Relaxed surfaces of Ti3CO3 (P21/m)

Miller indices refer to the conventional cell with roughly a = 6.1 Å, b = 3.0 Å, c = 8.3 Å, beta = 92.3°. A slab's termination, or an adsorbate's site, needn't be the most stable one. Unless it was free, the lattice is the bulk crystal's, which may come from another functional.

A (001) slab with H added as an adsorbate (C12HO36Ti36), relaxed in r2SCAN with the first 42 atoms held:
85
Lattice="2.9916 6.0205 0 -5.9833 6.0205 0 0 0 29.3138" pbc="T T F"
O -2.244 4.237 6.155
O 0.748 4.237 6.155
Ti -3.74 5.58 6.22
Ti -0.748 5.58 6.22
Ti 2.244 5.58 6.22
O -5.235 6.813 6.152
O -2.244 6.813 6.152
O 0.748 6.813 6.152
O -2.244 10.258 6.155
Ti -2.244 4.007 8.069
Ti 0.748 4.007 8.069
Ti -2.244 10.028 8.069
C -3.74 5.469 8.195
C -0.748 5.469 8.195
C 2.244 5.469 8.195
Ti -5.235 6.961 8.221
Ti -2.244 6.961 8.221
Ti 0.748 6.961 8.221
O -0.748 2.499 8.289
O -3.74 8.519 8.289
O -0.748 8.519 8.289
O -2.244 3.917 10.234
O 0.748 3.917 10.234
O -2.244 9.937 10.234
Ti -3.74 5.487 10.341
Ti -0.748 5.487 10.341
Ti 2.244 5.487 10.341
Ti -0.748 2.38 10.424
C -5.235 6.966 10.363
C -2.244 6.966 10.363
C 0.748 6.966 10.363
Ti -3.74 8.4 10.424
Ti -0.748 8.4 10.424
O -0.748 2.198 12.393
O -3.74 5.549 12.389
O -0.748 5.549 12.389
O 2.244 5.549 12.389
Ti -5.235 6.988 12.44
Ti -2.244 6.988 12.44
Ti 0.748 6.988 12.44
O -3.74 8.218 12.393
O -0.748 8.218 12.393
O -2.245 3.817 14.419
O 0.745 3.813 14.43
Ti -3.739 5.045 14.361
Ti -0.749 5.047 14.363
Ti 2.243 5.06 14.371
O -5.235 6.483 14.424
O -2.243 6.478 14.426
O 0.748 6.483 14.424
O -2.24 9.835 14.428
Ti -2.24 3.638 16.391
Ti 0.746 3.634 16.386
C -3.739 5.062 16.445
C -0.748 5.063 16.445
C 2.243 5.061 16.436
Ti -2.244 9.656 16.384
Ti -5.234 6.546 16.485
Ti -2.242 6.542 16.474
Ti 0.743 6.545 16.483
O -0.748 2.095 16.587
O -3.736 8.122 16.56
O -0.75 8.118 16.566
O -2.245 3.505 18.526
O 0.749 3.514 18.517
O -2.245 9.536 18.512
Ti -3.741 5.075 18.599
Ti -0.747 5.071 18.596
Ti 2.249 5.079 18.555
C -5.235 6.557 18.61
C -2.242 6.551 18.601
C 0.747 6.555 18.614
Ti -0.752 1.971 18.721
Ti -3.742 7.998 18.674
Ti -0.745 8.007 18.689
Ti -2.24 6.449 20.576
Ti 0.668 6.541 20.592
Ti -5.155 6.553 20.59
O -0.748 1.698 20.715
O 2.247 5.094 20.749
O -3.747 5.235 20.693
O -0.746 5.219 20.686
O -3.732 7.849 20.683
O -0.757 7.806 20.679
H -3.724 10.21 21.094

A (001) slab with H added as an adsorbate (C12HO36Ti36), relaxed in r2SCAN with the first 42 atoms held:
85
Lattice="2.9916 6.0205 0 -5.9833 6.0205 0 0 0 29.3138" pbc="T T F"
O -2.244 4.237 6.155
O 0.748 4.237 6.155
Ti -3.74 5.58 6.22
Ti -0.748 5.58 6.22
Ti 2.244 5.58 6.22
O -5.235 6.813 6.152
O -2.244 6.813 6.152
O 0.748 6.813 6.152
O -2.244 10.258 6.155
Ti -2.244 4.007 8.069
Ti 0.748 4.007 8.069
Ti -2.244 10.028 8.069
C -3.74 5.469 8.195
C -0.748 5.469 8.195
C 2.244 5.469 8.195
Ti -5.235 6.961 8.221
Ti -2.244 6.961 8.221
Ti 0.748 6.961 8.221
O -0.748 2.499 8.289
O -3.74 8.519 8.289
O -0.748 8.519 8.289
O -2.244 3.917 10.234
O 0.748 3.917 10.234
O -2.244 9.937 10.234
Ti -3.74 5.487 10.341
Ti -0.748 5.487 10.341
Ti 2.244 5.487 10.341
Ti -0.748 2.38 10.424
C -5.235 6.966 10.363
C -2.244 6.966 10.363
C 0.748 6.966 10.363
Ti -3.74 8.4 10.424
Ti -0.748 8.4 10.424
O -0.748 2.198 12.393
O -3.74 5.549 12.389
O -0.748 5.549 12.389
O 2.244 5.549 12.389
Ti -5.235 6.988 12.44
Ti -2.244 6.988 12.44
Ti 0.748 6.988 12.44
O -3.74 8.218 12.393
O -0.748 8.218 12.393
O -2.242 3.824 14.425
O 0.746 3.824 14.424
Ti -3.738 5.045 14.375
Ti 2.243 5.047 14.377
Ti -0.749 5.062 14.385
O -5.235 6.497 14.417
O -2.245 6.495 14.422
O 0.748 6.495 14.422
O -2.243 9.841 14.415
Ti -2.239 3.646 16.402
Ti 0.744 3.645 16.397
Ti -5.236 6.571 16.447
Ti -2.246 9.671 16.4
C -3.743 5.087 16.454
C -0.748 5.087 16.46
C 2.247 5.086 16.455
Ti -2.248 6.563 16.476
Ti 0.753 6.562 16.476
O -0.746 2.11 16.577
O -3.743 8.132 16.577
O -0.746 8.129 16.584
O -2.244 3.525 18.526
O 0.745 3.52 18.539
O -2.239 9.553 18.528
Ti -3.765 5.106 18.593
Ti -0.754 5.079 18.595
Ti 2.276 5.103 18.592
C -5.235 6.588 18.618
C -2.247 6.586 18.63
C 0.751 6.58 18.631
Ti -0.711 2.005 18.79
Ti -3.78 8.029 18.787
Ti -0.744 8.046 18.752
O -3.752 5.23 20.647
O 2.259 5.227 20.647
Ti -2.243 6.473 20.609
Ti 0.748 6.463 20.609
O -0.775 1.786 20.652
O -0.75 5.231 20.65
O -3.716 7.81 20.651
O -0.746 7.803 20.653
Ti -5.234 6.419 20.862
H -5.238 6.626 22.582
